Relaxed structures: LaOI on BiOI

In the stack, the two sheets are strained by up to about 3% to share a cell.

The stack (Bi10I20La10O20), relaxed in r2SCAN+rVV10:
60
Lattice="9.0845 0 0 0 9.0845 0 0 0 30.1686" pbc="T T F"
I 4.542 0 7.061
I 0.908 1.817 7.061
I 6.359 3.634 7.061
I 2.725 5.45 7.061
I 8.177 7.267 7.061
Bi 7.269 0.909 8.886
Bi 3.634 2.726 8.886
Bi 0 4.542 8.886
Bi 5.451 6.357 8.886
Bi 1.815 8.175 8.886
O 0.001 -0.001 10.08
O 2.727 0.907 10.082
O 5.449 1.814 10.081
O 8.175 2.723 10.077
O 1.818 3.631 10.079
O 4.54 4.543 10.079
O 7.267 5.452 10.076
O 0.912 6.359 10.078
O 3.634 7.269 10.082
O 6.358 8.177 10.081
Bi 4.543 0 11.27
Bi 0.909 1.817 11.273
Bi 6.36 3.632 11.276
Bi 2.726 5.451 11.272
Bi 8.174 7.266 11.274
I 7.267 0.921 13.102
I 3.628 2.731 13.114
I 9.075 4.536 13.052
I 5.47 6.357 13.101
I 1.814 8.164 13.12
I 2.124 1.085 16.915
I 5.769 2.899 16.904
I 3.929 6.53 16.927
I 7.58 8.332 16.917
I 0.318 4.715 16.971
La 4.852 0.171 18.854
La 8.485 1.987 18.856
La 3.039 3.801 18.855
La 6.666 5.623 18.855
La 1.218 7.439 18.858
O 0.31 0.171 20.08
O 6.669 1.079 20.079
O 3.947 1.987 20.079
O 1.219 2.895 20.083
O 7.574 3.804 20.081
O 4.854 4.713 20.081
O 2.129 5.623 20.086
O 8.483 6.531 20.084
O 5.76 7.44 20.08
O 3.037 8.348 20.08
La 2.125 1.077 21.302
La 5.762 2.897 21.307
La 0.309 4.714 21.305
La 3.944 6.529 21.307
La 7.577 8.346 21.31
I 4.852 0.17 23.237
I 8.486 1.987 23.237
I 3.036 3.804 23.237
I 6.669 5.621 23.238
I 1.219 7.438 23.238
